Relaxed surfaces of Zn4BeS5 (I-4m2)

Miller indices refer to the conventional cell with roughly a = 3.8 Å, c = 26.9 Å. A slab's termination, or an adsorbate's site, needn't be the most stable one. Unless it was free, the lattice is the bulk crystal's, which may come from another functional.

A (1 1 10) slab (6 Be, 30 S and 24 Zn atoms), relaxed in r2SCAN+rVV10:
60
Lattice="5.2499 0 0 0 18.6649 0 0 0 23.5691" pbc="T T F"
S 3.953 5.529 6.827
S 3.925 9.394 6.804
S 4.113 1.622 7.041
S 3.892 13.233 6.952
S 3.816 16.969 7.337
Zn 4.961 7.472 7.365
Zn 4.94 11.302 7.426
Zn 5.005 3.643 7.467
Zn 4.948 15.069 7.675
Be 4.97 18.59 7.744
Zn 2.743 5.6 8.792
Zn 2.707 9.414 8.766
Zn 2.717 1.752 8.874
S 1.401 7.499 8.886
S 1.379 11.314 8.942
Zn 2.702 13.222 8.933
S 1.443 3.691 8.979
S 1.363 18.53 9.007
Be 2.652 16.813 9.072
S 1.356 15.096 9.218
S 3.996 9.448 10.738
S 4.022 5.641 10.765
Zn 0.087 7.55 10.816
S 3.988 16.69 10.815
S 4.001 1.846 10.853
Zn 0.102 3.737 10.896
Zn 0.059 11.358 10.862
S 3.973 13.259 10.921
Be 0.043 14.967 10.941
Zn 0.054 18.604 10.944
Zn 2.679 9.496 12.625
Be 2.668 13.133 12.629
S 1.348 14.842 12.648
Zn 2.727 5.698 12.673
S 1.376 7.589 12.716
Zn 2.684 16.742 12.707
Zn 2.712 1.885 12.753
S 1.397 3.794 12.804
S 1.363 11.41 12.754
S 1.371 18.653 12.831
S 3.981 13.004 14.351
Be 0.027 11.288 14.497
S 4.068 5.745 14.59
S 3.988 9.571 14.562
Zn 0.077 14.879 14.636
S 4.004 16.786 14.627
S 4.026 1.936 14.684
Zn 0.092 7.684 14.695
Zn 0.082 0.022 14.803
Zn 0.118 3.836 14.777
Be 2.345 9.51 15.825
Zn 2.323 13.032 15.894
Zn 2.38 5.793 16.102
Zn 2.315 16.798 16.143
Zn 2.336 1.963 16.204
S 1.191 11.131 16.232
S 1.488 7.813 16.528
S 1.267 14.868 16.617
S 1.328 3.907 16.742
S 1.3 0.042 16.765

A (100) slab (6 Be, 30 S and 24 Zn atoms), relaxed in r2SCAN+rVV10:
60
Lattice="3.7123 0 0 0 26.5417 0 0 0 23.2207" pbc="T T F"
S 1.856 6.571 6.732
S 1.856 17.213 6.721
S 1.856 22.804 6.836
S 1.856 0.932 6.963
S 1.856 12.2 6.959
Zn 0 5.475 7.335
Zn 0 16.104 7.31
Zn 0 11.05 7.405
Zn 0 21.678 7.386
Be 0 0.163 7.547
Zn 1.856 7.868 8.637
Zn 1.856 18.502 8.626
Zn 1.856 2.367 8.773
S 0 3.761 8.823
S 0 9.255 8.772
Be 1.856 13.249 8.76
S 0 14.387 8.793
S 0 19.893 8.787
Zn 1.856 23.955 8.831
S 0 25.328 9.067
S 1.856 6.547 10.595
S 1.856 12.08 10.591
S 1.856 17.173 10.587
Zn 0 5.16 10.707
Zn 0 10.663 10.656
Zn 0 15.787 10.656
S 1.856 22.557 10.716
S 1.856 1.093 10.757
Zn 0 21.165 10.756
Be 0 26.498 10.846
Be 1.856 13.227 12.375
Zn 1.856 7.894 12.465
S 0 9.286 12.505
S 0 14.364 12.464
Zn 1.856 18.431 12.514
Zn 1.856 2.516 12.564
S 0 3.903 12.634
S 0 19.817 12.626
Zn 1.856 23.934 12.565
S 0 25.351 12.63
S 1.856 12.057 14.153
S 1.856 1.116 14.428
S 1.856 6.622 14.434
Zn 0 10.684 14.39
Zn 0 15.638 14.448
S 1.856 17.031 14.397
S 1.856 22.526 14.449
Be 0 26.52 14.461
Zn 0 5.231 14.594
Zn 0 21.138 14.584
Be 1.856 13.434 15.674
Zn 1.856 8.407 15.835
Zn 1.856 24.321 15.816
Zn 1.856 2.834 15.91
Zn 1.856 18.746 15.886
S 0 14.203 16.258
S 0 25.471 16.262
S 0 9.533 16.384
S 0 3.942 16.5
S 0 19.842 16.489

A (118) slab (10 Be, 50 S and 40 Zn atoms), relaxed in r2SCAN+rVV10 with the first 38 atoms held:
100
Lattice="10.4999 0 0 2.625 16.9223 0 0 0 24.2328" pbc="T T F"
S 3.937 10.347 10.395
S 9.187 10.347 10.395
Zn 5.25 8.444 10.563
Zn 10.5 8.444 10.563
S 3.937 6.55 10.738
S 9.187 6.55 10.738
Zn 5.25 4.655 10.913
Zn 10.5 4.655 10.913
S 3.937 2.761 11.087
S 9.187 2.761 11.087
Zn 5.25 0.866 11.262
Zn 10.5 0.866 11.262
S 6.562 15.894 11.436
S 11.812 15.894 11.436
Zn 2.625 13.999 11.611
Zn 7.875 13.999 11.611
S 6.562 12.097 11.779
S 11.812 12.097 11.779
Be 2.625 10.407 12.116
Be 7.875 10.407 12.116
S 6.562 8.718 12.453
S 11.812 8.718 12.453
Zn 2.625 6.816 12.622
Zn 7.875 6.816 12.622
S 1.312 4.921 12.797
S 6.562 4.921 12.797
Zn 2.625 3.027 12.971
Zn 7.875 3.027 12.971
S 1.312 1.132 13.146
S 6.562 1.132 13.146
Zn 5.25 16.159 13.32
Zn 10.5 16.159 13.32
S 3.937 14.265 13.495
S 9.187 14.265 13.495
Zn 5.25 12.37 13.669
Zn 10.5 12.37 13.669
S 3.937 10.468 13.838
S 9.187 10.468 13.838
S 9.132 6.176 6.699
S 3.81 2.138 7.111
S 9.123 2.255 7.165
Zn 10.007 4.345 7.418
S 6.636 15.224 7.65
S 11.915 15.289 7.66
Zn 5.318 3.48 7.798
Zn 4.919 0.302 7.919
Zn 10.165 0.419 7.903
S 6.397 11.974 8.295
S 11.643 11.994 8.285
S 11.64 8.268 8.513
Be 7.537 13.621 8.51
Be 2.28 13.655 8.496
Zn 8.095 6.661 8.578
S 6.408 8.205 8.575
Zn 7.486 10.108 8.89
Zn 2.257 10.151 8.9
S 1.315 4.431 8.952
Zn 2.628 2.543 9.147
Zn 7.975 2.565 9.122
S 6.668 4.535 9.066
Zn 2.24 6.5 9.227
S 1.374 0.62 9.394
S 6.615 0.652 9.383
Zn 5.269 15.593 9.486
Zn 10.533 15.617 9.476
S 3.938 13.718 9.731
S 9.195 13.731 9.738
Be 5.235 12.018 10.033
Be 10.489 12.018 10.038
Be 5.239 8.805 14.193
Be 10.486 8.787 14.202
S 3.945 7.097 14.491
S 9.188 7.085 14.505
Zn 5.273 5.219 14.743
S 4 3.271 14.838
Zn 10.527 5.201 14.76
S 9.237 3.243 14.854
Zn 7.49 14.321 15.004
Zn 5.255 1.348 15.086
Zn 10.598 1.328 15.109
S 11.918 16.278 15.168
Zn 2.232 10.685 15.347
Zn 7.51 10.684 15.329
S 6.562 16.387 15.28
Be 2.286 7.157 15.729
Be 7.531 7.196 15.731
S 6.386 12.558 15.723
S 11.662 12.596 15.658
Zn 2.845 14.143 15.655
S 6.391 8.847 15.945
S 11.649 8.813 15.94
Zn 2.289 3.469 16.327
Zn 7.541 3.593 16.317
Zn 7.944 0.412 16.436
S 1.422 5.524 16.568
S 6.629 5.592 16.588
Zn 4.753 16.469 16.813
S 1.245 1.636 17.068
S 6.436 1.754 17.122
S 3.884 14.636 17.532

A (118) slab (10 Be, 50 S and 40 Zn atoms), relaxed in r2SCAN+rVV10:
100
Lattice="5.2499 0 0 0 33.8445 0 0 0 24.2328" pbc="T T F"
S 3.889 6.049 6.525
S 3.97 2.196 7.087
S 1.243 18.962 7.084
Zn 4.902 4.33 7.331
S 1.369 15.144 7.716
S 4.167 32.208 7.749
Zn 2.729 20.302 7.792
Zn 5.037 0.474 7.933
Zn 2.339 17.08 7.972
Zn 2.689 6.462 8.332
S 1.214 8.228 8.351
S 1.13 11.957 8.414
S 3.869 25.226 8.355
S 3.829 28.958 8.381
Be 5.001 30.619 8.606
Be 2.292 13.553 8.65
Zn 2.723 2.622 8.95
S 1.371 4.442 8.88
Zn 2.292 10.071 8.881
Zn 4.961 27.127 8.892
S 4.186 21.364 8.966
Zn 5.026 23.528 9.117
Zn 0.177 19.279 9.172
S 1.483 0.637 9.445
S 4.011 17.512 9.425
Zn 2.744 32.583 9.502
Zn 0.057 15.485 9.605
S 3.912 13.702 9.908
S 1.407 30.668 9.867
Be 2.673 28.989 10.119
Be 5.238 11.974 10.171
Zn 0.065 8.366 10.308
S 3.942 10.306 10.419
Zn 2.735 25.393 10.402
S 1.378 27.269 10.412
S 3.906 6.533 10.497
S 1.454 23.452 10.592
Zn 0.067 4.752 10.724
Zn 2.736 21.492 10.922
S 4.018 2.773 10.981
S 1.443 19.631 11.032
Zn 0.106 0.956 11.265
Zn 2.73 17.649 11.432
S 1.313 15.877 11.522
S 4.052 32.832 11.503
Zn 0.092 30.953 11.733
S 1.281 12.097 11.916
Zn 2.645 13.947 11.881
S 4.011 29.034 11.899
Be 2.632 10.407 12.116
Be 0.065 27.33 12.116
S 1.281 8.718 12.317
S 4.011 25.625 12.333
Zn 2.645 6.868 12.352
Zn 0.092 23.706 12.5
S 1.313 4.937 12.711
S 4.052 21.827 12.73
Zn 2.73 3.165 12.801
Zn 0.106 19.859 12.968
S 1.443 1.184 13.201
S 4.018 18.042 13.251
Zn 2.736 33.167 13.311
Zn 0.067 16.063 13.509
S 1.454 31.207 13.64
S 3.906 14.282 13.736
S 3.942 10.508 13.814
S 1.378 27.39 13.821
Zn 2.735 29.266 13.831
Zn 0.065 12.448 13.925
Be 5.238 8.84 14.062
Be 2.673 25.67 14.113
S 3.912 7.113 14.324
S 1.407 23.991 14.366
Zn 0.057 5.329 14.628
Zn 2.744 22.076 14.731
S 4.011 3.303 14.808
S 1.483 20.177 14.788
Zn 0.177 1.536 15.061
Zn 5.026 31.132 15.115
Zn 2.723 18.193 15.283
Zn 4.961 27.532 15.341
S 4.186 33.295 15.267
Zn 2.292 10.744 15.352
S 1.371 16.373 15.353
Be 2.292 7.261 15.583
Be 5.001 24.04 15.627
S 1.13 8.858 15.819
S 1.214 12.587 15.881
Zn 2.689 14.352 15.901
S 3.829 25.701 15.852
S 3.869 29.433 15.878
Zn 2.339 3.734 16.261
Zn 5.037 20.341 16.3
Zn 2.729 0.513 16.441
S 1.369 5.671 16.517
S 4.167 22.451 16.484
Zn 4.902 16.484 16.902
S 1.243 1.853 17.149
S 3.97 18.619 17.146
S 3.889 14.765 17.708

A (001) slab (2 Be, 10 S and 8 Zn atoms), relaxed in r2SCAN+rVV10 with the first 10 atoms held:
20
Lattice="5.2499 0 0 0 5.2499 0 0 0 27.2109" pbc="T T F"
S 3.937 1.312 11.103
S 1.312 3.937 11.103
Zn 0 0 12.48
Zn 2.625 2.625 12.48
S 1.312 1.312 13.867
S 3.937 3.937 13.867
Be 2.625 0 14.983
Be 0 2.625 14.983
S 3.937 1.312 16.099
S 1.312 3.937 16.099
Zn 0 0 8.029
S 1.484 1.484 8.284
S 3.765 3.766 8.284
Zn 2.625 0 9.708
Zn 0 2.625 9.708
Zn 0 0 17.503
Zn 2.625 2.625 17.503
S 1.484 1.141 18.928
S 3.766 4.109 18.928
Zn 0 2.625 19.187

A (1 1 10) slab (9 Be, 45 S and 36 Zn atoms), relaxed in r2SCAN+rVV10 with the first 30 atoms held:
90
Lattice="5.2499 0 0 0 18.6649 0 0 0 29.1682" pbc="T T F"
S 1.312 14.844 12.569
Zn 2.625 16.753 12.611
S 1.312 18.655 12.647
Zn 2.625 1.893 12.682
S 1.312 3.795 12.718
Be 2.625 13.127 12.718
Zn 2.625 5.697 12.753
S 1.312 7.6 12.789
Zn 2.625 9.502 12.824
S 1.312 11.411 12.866
S 3.937 12.998 14.435
Zn 0 0.047 14.549
Zn 0 14.907 14.478
S 3.937 16.809 14.513
S 3.937 1.949 14.584
Zn 0 3.851 14.62
Be 0 11.282 14.584
S 3.937 5.754 14.655
Zn 0 7.656 14.69
S 3.937 9.565 14.733
S 1.312 11.152 16.302
Zn 2.625 13.061 16.344
S 1.312 14.963 16.38
Zn 2.625 16.866 16.415
S 1.312 0.103 16.45
Zn 2.625 2.006 16.486
S 1.312 3.908 16.521
Be 2.625 9.436 16.45
Zn 2.625 5.81 16.557
S 1.312 7.719 16.599
S 3.865 5.556 6.858
S 3.842 9.391 6.913
S 4.031 1.631 6.96
S 3.82 13.189 6.99
S 3.751 16.95 7.244
Zn 4.917 3.647 7.423
Zn 4.894 7.473 7.44
Zn 4.885 11.285 7.518
Zn 4.877 15.053 7.63
Be 4.893 18.587 7.633
Zn 2.632 1.757 8.793
Zn 2.667 5.609 8.834
S 1.361 3.697 8.927
Zn 2.649 9.408 8.891
S 1.293 18.522 8.88
S 1.322 7.503 8.968
S 1.311 11.303 9.044
Zn 2.648 13.201 8.984
Be 2.583 16.802 8.981
S 1.294 15.082 9.163
S 3.926 16.678 10.719
S 3.915 1.852 10.769
Zn 0.003 3.749 10.823
S 3.927 5.654 10.818
Zn 5.213 18.609 10.79
Zn 0.003 7.555 10.892
S 3.912 9.449 10.881
Be 5.236 14.955 10.884
Zn 0 11.341 10.968
S 3.917 13.246 10.973
S 3.917 9.317 18.195
Zn 0 11.222 18.201
Zn 0.003 0.149 18.345
Be 5.236 7.608 18.284
S 3.912 13.114 18.287
Zn 0.003 15.008 18.276
S 3.927 16.909 18.35
S 3.915 2.046 18.399
Zn 5.213 3.954 18.378
S 3.926 5.885 18.449
S 1.294 7.481 20.005
S 1.311 11.26 20.124
S 1.361 0.202 20.241
Be 2.583 5.761 20.187
Zn 2.648 9.362 20.185
S 1.322 15.06 20.2
S 1.293 4.041 20.288
Zn 2.649 13.155 20.277
Zn 2.667 16.954 20.334
Zn 2.632 2.141 20.375
Be 4.893 3.976 21.536
Zn 4.877 7.51 21.538
Zn 4.917 0.251 21.746
Zn 4.885 11.278 21.65
Zn 4.894 15.09 21.729
S 3.751 5.613 21.924
S 4.031 2.267 22.208
S 3.82 9.374 22.178
S 3.842 13.172 22.255
S 3.865 17.007 22.311

A (100) slab (9 Be, 45 S and 36 Zn atoms), relaxed in r2SCAN+rVV10 with the first 30 atoms held:
90
Lattice="3.7123 0 0 0 26.5417 0 0 0 28.7891" pbc="T T F"
Zn 1.856 2.503 12.538
S 0 3.88 12.538
Zn 1.856 8.013 12.538
S 0 9.39 12.538
Be 1.856 13.271 12.538
S 0 14.387 12.538
Zn 1.856 18.529 12.538
S 0 19.906 12.538
Zn 1.856 24.039 12.538
S 0 25.426 12.538
Be 0 0 14.395
S 1.856 1.116 14.395
Zn 0 5.258 14.395
S 1.856 6.635 14.395
Zn 0 10.768 14.395
S 1.856 12.155 14.395
Zn 0 15.774 14.395
S 1.856 17.151 14.395
Zn 0 21.284 14.395
S 1.856 22.661 14.395
Zn 1.856 2.503 16.251
S 0 3.88 16.251
Zn 1.856 8.013 16.251
S 0 9.39 16.251
Be 1.856 13.271 16.251
S 0 14.387 16.251
Zn 1.856 18.529 16.251
S 0 19.906 16.251
Zn 1.856 24.039 16.251
S 0 25.426 16.251
S 1.856 6.712 6.745
S 1.856 17.219 6.753
S 1.856 22.831 6.791
S 1.856 1.038 6.905
S 1.856 12.285 7.042
Zn 0 5.599 7.316
Zn 0 21.703 7.339
Zn 0 16.121 7.357
Be 0 0.256 7.478
Zn 0 11.129 7.458
Zn 1.856 18.525 8.649
Zn 1.856 2.468 8.722
Zn 1.856 7.951 8.69
S 0 3.865 8.775
S 0 9.339 8.823
S 0 19.926 8.752
Zn 1.856 24.015 8.768
Be 1.856 13.313 8.858
S 0 14.437 8.876
S 0 25.396 8.975
S 1.856 6.638 10.644
S 1.856 17.219 10.633
Be 0 0.025 10.748
S 1.856 1.152 10.677
Zn 0 5.242 10.677
Zn 0 10.753 10.689
S 1.856 12.154 10.704
Zn 0 15.834 10.73
Zn 0 21.259 10.674
S 1.856 22.647 10.67
Be 0 0.025 18.041
S 1.856 1.152 18.112
Zn 0 5.242 18.112
S 1.856 6.638 18.145
Zn 0 10.753 18.1
S 1.856 12.154 18.085
Zn 0 15.834 18.059
Zn 0 21.259 18.115
S 1.856 22.647 18.119
S 1.856 17.219 18.156
S 0 25.396 19.814
Be 1.856 13.313 19.931
S 0 14.437 19.913
S 0 3.865 20.014
S 0 9.339 19.966
S 0 19.926 20.037
Zn 1.856 24.015 20.021
Zn 1.856 2.468 20.067
Zn 1.856 7.951 20.099
Zn 1.856 18.525 20.14
Be 0 0.256 21.311
Zn 0 11.129 21.331
Zn 0 16.121 21.433
Zn 0 21.703 21.45
Zn 0 5.599 21.473
S 1.856 12.285 21.747
S 1.856 1.038 21.884
S 1.856 6.712 22.044
S 1.856 17.219 22.037
S 1.856 22.831 21.998
